Relaxed point defects in Ga2NaKO4 (I-4)

Each is one defect in a periodic cell, named by the atoms that it adds and removes. Nearby atoms may have rearranged, and its site needn't be the most stable one. Unless it was free, the lattice is the bulk crystal's, which may come from another functional.

Zn in place of one Ga atom (Ga15K8Na8O32Zn, charge -1), relaxed in r2SCAN:
64
Lattice="5.4353 5.4353 -7.5737 5.4353 5.4353 7.5737 5.4353 -5.4353 -7.5737" pbc="T T T"
O 9.582 1.896 -12.23
Ga 13.578 2.71 -11.343
O 8.986 -1.265 -10.503
Ga 8.151 0.019 -9.473
K 10.84 2.714 -9.514
O 12.265 4.598 -8.471
O 6.864 -0.81 -8.444
O 9.433 0.827 -8.412
O 6.991 4.541 -8.391
Ga 5.437 -0.001 -7.567
Na 13.581 2.72 -7.633
Zn 5.436 5.432 -7.575
Na 8.151 2.706 -7.514
O 6.327 -3.884 -6.759
O 6.272 1.394 -6.682
O 11.701 1.438 -6.74
O 10.064 4.009 -6.703
K 8.107 5.44 -5.776
K 13.634 5.427 -5.774
Ga 5.458 -2.708 -5.687
Ga 5.414 2.705 -5.687
Ga 10.894 2.719 -5.679
K 8.157 -0.033 -5.638
O 6.726 3.538 -4.656
O 9.559 7.322 -4.652
O 6.689 -1.886 -4.561
O 4.187 1.882 -4.558
O 9.608 1.886 -4.649
O 12.185 3.542 -4.646
Na 5.438 5.435 -3.867
Na 5.435 -0.003 -3.789
Ga 2.732 2.719 -3.766
Ga 8.157 2.702 -3.811
Na 10.869 5.432 -3.787
O 3.552 -1.252 -3.018
O 7.318 1.246 -3.022
O 8.976 -1.294 -2.924
O 8.98 4.119 -2.929
O 7.325 6.696 -2.929
O 12.762 6.744 -2.932
Ga 2.73 -0.024 -1.888
Ga 8.142 0.018 -1.894
K 5.468 2.716 -1.938
Ga 8.158 5.411 -1.898
K 10.867 2.671 -1.8
K 10.88 8.196 -1.801
O 4.042 0.834 -0.892
O 9.446 6.243 -0.873
O 9.321 0.887 -0.826
O 6.876 4.603 -0.839
Na 2.728 2.711 -0.058
Ga 5.438 -0.001 -0.009
Ga 5.437 5.433 -0.003
Na 8.163 2.722 0.051
O 4.608 3.993 0.831
O 9.979 9.315 0.815
O 6.249 1.426 0.866
O 10.037 4.041 0.893
Ga 5.416 2.712 1.893
K 8.151 5.465 1.939
O 6.697 3.546 2.928
Ga 8.15 2.728 3.764
Na 5.435 5.435 3.87
O 7.334 6.723 4.655

Zn in place of one Ga atom (Ga15K8Na8O32Zn, charge +1), relaxed in r2SCAN:
64
Lattice="5.4353 5.4353 -7.5737 5.4353 5.4353 7.5737 5.4353 -5.4353 -7.5737" pbc="T T T"
O 9.605 1.91 -12.229
O 8.986 -1.297 -10.509
Ga 8.148 -0.01 -9.481
K 10.854 2.701 -9.451
O 6.858 -0.84 -8.455
O 9.426 0.801 -8.426
O 12.278 4.593 -8.418
O 6.952 4.578 -8.315
Zn 5.437 5.43 -7.574
Na 8.203 2.676 -7.528
Ga 10.872 5.434 -7.539
O 6.288 -3.922 -6.837
O 6.281 1.4 -6.728
O 11.672 1.444 -6.734
O 10.035 4.015 -6.69
Ga 5.421 -2.698 -5.729
K 8.177 -0.018 -5.695
Ga 5.452 2.692 -5.729
Ga 10.865 2.72 -5.673
K 13.621 5.405 -5.696
K 8.122 5.464 -5.691
O 6.745 -1.931 -4.691
O 4.127 1.927 -4.692
O 6.703 3.52 -4.656
O 9.584 1.886 -4.636
O 12.15 3.531 -4.627
O 9.596 7.335 -4.625
Na 5.437 0 -3.791
Ga 8.165 2.733 -3.801
Ga 13.577 2.721 -3.776
Na 10.874 5.433 -3.798
Ga 8.168 8.147 -3.778
Ga 13.58 8.136 -3.802
Na 5.437 5.435 -3.728
O 8.974 4.167 -2.959
O 12.772 6.7 -2.962
O 3.503 -1.314 -2.889
O 8.961 -1.267 -2.922
O 7.375 1.315 -2.882
O 7.324 6.731 -2.933
K 5.454 2.731 -1.877
K 10.841 2.688 -1.88
Ga 8.161 5.443 -1.906
K 10.903 8.175 -1.883
Ga 2.741 0.011 -1.849
Ga 8.133 -0.018 -1.848
O 6.88 4.632 -0.853
O 9.45 6.271 -0.877
O 4.03 0.838 -0.845
O 9.358 0.849 -0.74
Na 2.764 2.76 -0.047
Na 8.102 2.754 0.039
Ga 5.436 5.433 -0.005
Ga 10.872 5.432 -0.034
Na 8.107 8.105 -0.049
O 10.018 9.347 0.733
O 4.635 3.989 0.842
O 10.026 4.025 0.838
O 6.274 1.42 0.88
Ga 5.443 2.712 1.901
K 8.132 5.449 1.875
O 6.724 3.547 2.938
Na 5.437 5.433 3.74
O 7.349 6.699 4.653

Zn in place of one Ga atom (Ga15K8Na8O32Zn, atomic moments summing to 0.9 μB), relaxed in r2SCAN:
64
Lattice="5.4353 5.4353 -7.5737 5.4353 5.4353 7.5737 5.4353 -5.4353 -7.5737" pbc="T T T"
O 9.596 1.899 -12.236
O 8.987 -1.287 -10.501
Ga 8.149 0.003 -9.477
K 10.846 2.711 -9.484
O 6.86 -0.828 -8.453
O 9.432 0.814 -8.423
O 12.275 4.595 -8.436
O 6.966 4.564 -8.332
Zn 5.436 5.433 -7.575
Ga 10.872 5.434 -7.557
Na 8.19 2.68 -7.506
O 6.304 -3.908 -6.817
O 6.276 1.401 -6.715
O 11.687 1.439 -6.732
O 10.047 4.012 -6.696
Ga 5.437 -2.704 -5.715
K 8.16 -0.028 -5.667
Ga 5.436 2.701 -5.716
Ga 10.878 2.72 -5.675
K 13.621 5.408 -5.724
K 8.12 5.46 -5.723
O 9.588 1.885 -4.651
O 6.712 3.532 -4.663
O 6.717 -1.915 -4.635
O 4.156 1.913 -4.636
O 12.162 3.533 -4.629
O 9.581 7.333 -4.632
Na 5.437 -0.003 -3.788
Ga 2.717 2.717 -3.768
Ga 8.156 2.718 -3.809
Na 5.438 5.433 -3.772
Na 10.87 5.432 -3.79
Ga 8.157 8.15 -3.769
O 12.771 6.719 -2.953
O 3.52 -1.284 -2.943
O 8.972 -1.279 -2.914
O 7.352 1.279 -2.944
O 8.972 4.144 -2.949
O 7.325 6.718 -2.926
Ga 2.733 -0.003 -1.862
Ga 8.14 -0.002 -1.863
K 5.463 2.719 -1.908
K 10.846 2.684 -1.852
Ga 8.16 5.427 -1.902
K 10.901 8.182 -1.852
O 4.033 0.836 -0.861
O 9.45 6.259 -0.879
O 9.344 0.865 -0.762
O 6.877 4.617 -0.848
Na 2.754 2.749 -0.068
Na 8.119 8.117 -0.069
Ga 5.437 5.433 -0.004
Ga 10.872 5.433 -0.02
Na 8.121 2.749 0.066
O 4.621 3.993 0.841
O 10.002 9.339 0.756
O 6.263 1.422 0.875
O 10.032 4.03 0.859
Ga 5.43 2.712 1.898
K 8.147 5.459 1.908
O 6.719 3.547 2.925
Ga 8.151 2.712 3.764
Na 5.436 5.433 3.774
O 7.338 6.709 4.66
